Relaxed crystal structures

RbGaTe2 (C2/c), relaxed in r2SCAN+rVV10:
{"group": "C2/c", "cell": {"a": 11.819, "b": 11.819, "c": 17.133, "beta": 99.9}, "sites": [["Rb", "8f", 0.0361, 0.187, 0.3958], ["Rb", "8f", 0.2163, 0.4367, 0.1121], ["Ga", "8f", 0.1027, 0.1886, 0.6657], ["Ga", "8f", 0.1451, 0.4366, 0.8333], ["Te", "4e", 0, 0.4255, 0.25], ["Te", "4e", 0, 0.9487, 0.25], ["Te", "8f", 0.0459, 0.3129, 0.9296], ["Te", "8f", 0.2055, 0.0618, 0.5717], ["Te", "8f", 0.2386, 0.1874, 0.2507]]}

LiGaTe2 (R32), relaxed in r2SCAN+rVV10:
{"group": "R32", "cell": {"a": 11.068, "c": 12.715}, "sites": [["Li", "9e", 0.2502, 0, 0.5], ["Ga", "9d", 0.7666, 0, 0], ["Te", "9d", 0.2374, 0, 0], ["Te", "9e", 0.7331, 0, 0.5]]}

TlSiTe2 (I-42m), relaxed in r2SCAN+rVV10:
{"group": "I-42m", "cell": {"a": 9.317, "c": 13.015}, "sites": [["Tl", "8i", 0.1408, 0.1408, 0.605], ["Si", "8i", 0.091, 0.091, 0.1127], ["Te", "8i", 0.1801, 0.1801, 0.279], ["Te", "8f", 0.2957, 0, 0]]}

KSiTe2 (I-42m), relaxed in r2SCAN+rVV10:
{"group": "I-42m", "cell": {"a": 10.717, "c": 11.527}, "sites": [["K", "8i", 0.1714, 0.1714, 0.6221], ["Si", "8i", 0.0799, 0.0799, 0.1269], ["Te", "8i", 0.1535, 0.1535, 0.3155], ["Te", "8f", 0.2583, 0, 0]]}

TlSiTe2 (P-421c), relaxed in r2SCAN+rVV10:
{"group": "P-42_1c", "cell": {"a": 9.053, "c": 12.856}, "sites": [["Tl", "8e", 0.0636, 0.1985, 0.1059], ["Si", "8e", 0.0633, 0.1169, 0.6144], ["Te", "8e", 0.0564, 0.7021, 0.4862], ["Te", "8e", 0.1046, 0.2493, 0.7792]]}

NaSiTe2 (P-421c), relaxed in PBEsol:
{"group": "P-42_1c", "cell": {"a": 8.81, "c": 13.432}, "sites": [["Na", "8e", -0.0021, 0.266, 0.1978], ["Si", "8e", 0.0358, 0.1333, 0.5984], ["Te", "8e", 0.1109, 0.6998, 0.4748], ["Te", "8e", 0.0127, 0.2425, 0.7671]]}

KSiTe2 (P-421c), relaxed in r2SCAN+rVV10:
{"group": "P-42_1c", "cell": {"a": 9.552, "c": 12.87}, "sites": [["K", "8e", 0.0083, 0.2696, 0.1684], ["Si", "8e", 0.0334, 0.123, 0.6092], ["Te", "8e", 0.0968, 0.7263, 0.4737], ["Te", "8e", 0.013, 0.2393, 0.7783]]}

KSiTe2 (P42/n), relaxed in r2SCAN+rVV10:
{"group": "P4_2/n", "origin": 1, "cell": {"a": 9.546, "c": 13.284}, "sites": [["K", "8g", 0.7696, 0.4889, 0.6772], ["Si", "8g", 0.0339, 0.1233, 0.6051], ["Te", "8g", 0.0981, 0.7256, 0.4749], ["Te", "8g", 0.0127, 0.2374, 0.7699]]}

KGeTe2 (P-421c), relaxed in PBEsol:
{"group": "P-42_1c", "cell": {"a": 9.472, "c": 12.961}, "sites": [["K", "8e", 0.0049, 0.2663, 0.1691], ["Ge", "8e", 0.0328, 0.1316, 0.6077], ["Te", "8e", 0.0925, 0.7102, 0.465], ["Te", "8e", 0.0101, 0.2481, 0.7834]]}

KSiTe2 (P-421c), relaxed in PBEsol:
{"group": "P-42_1c", "cell": {"a": 9.513, "c": 12.856}, "sites": [["K", "8e", 0.0046, 0.27, 0.1738], ["Si", "8e", 0.0312, 0.1242, 0.6056], ["Te", "8e", 0.0982, 0.7235, 0.4701], ["Te", "8e", 0.0077, 0.2384, 0.7764]]}

NaSiTe2 (P-421c), relaxed in r2SCAN+rVV10:
{"group": "P-42_1c", "cell": {"a": 8.769, "c": 13.797}, "sites": [["Na", "8e", -0.0024, 0.2609, 0.194], ["Si", "8e", 0.0314, 0.1353, 0.5997], ["Te", "8e", 0.1304, 0.7082, 0.4807], ["Te", "8e", 0.0131, 0.2464, 0.7631]]}

NaSiTe2 (P-1), relaxed in r2SCAN+rVV10:
{"group": "P-1", "cell": {"a": 7.602, "b": 9.495, "c": 11.641, "alpha": 73.57, "beta": 78.48, "gamma": 72.08}, "sites": [["Na", "1a", 0, 0, 0], ["Na", "1f", 0.5, 0, 0.5], ["Na", "2i", 0.0071, 0.3449, 0.6849], ["Na", "2i", 0.4764, 0.3211, 0.1762], ["Si", "2i", 0.0281, 0.0504, 0.2987], ["Si", "2i", 0.0395, 0.7513, 0.6031], ["Si", "2i", 0.0617, 0.6054, 0.9489], ["Te", "2i", 0.2202, 0.1621, 0.1047], ["Te", "2i", 0.2267, 0.3246, 0.4252], ["Te", "2i", 0.2418, 0.0035, 0.7474], ["Te", "2i", 0.2467, 0.5371, 0.7492], ["Te", "2i", 0.2541, 0.6575, 0.0703], ["Te", "2i", 0.2636, 0.816, 0.4091]]}

NaSiTe2 (P21), relaxed in r2SCAN+rVV10:
{"group": "P2_1", "cell": {"a": 8.773, "b": 8.76, "c": 13.816, "beta": 91.59}, "sites": [["Na", "2a", 0.746, 0.2823, 0.9501], ["Na", "2a", 0.7503, 0.761, 0.9391], ["Na", "2a", 0.0136, -0.019, 0.5594], ["Na", "2a", 0.493, 0.9768, 0.5521], ["Si", "2a", 0.7788, 0.1318, 0.3547], ["Si", "2a", 0.7158, 0.8612, 0.3446], ["Si", "2a", 0.88, 0.9811, 0.1516], ["Si", "2a", 0.6094, 0.0438, 0.1499], ["Te", "2a", 0.8778, 0.7158, 0.2242], ["Te", "2a", 0.617, 0.2993, 0.2377], ["Te", "2a", 0.4535, 0.8764, 0.2634], ["Te", "2a", 0.0374, 0.1368, 0.276], ["Te", "2a", 0.7648, 0.2294, 0.5213], ["Te", "2a", 0.7384, 0.736, 0.5038], ["Te", "2a", 0.991, 1.0103, -0.0092], ["Te", "2a", 0.498, 0.0362, 0.9845]]}
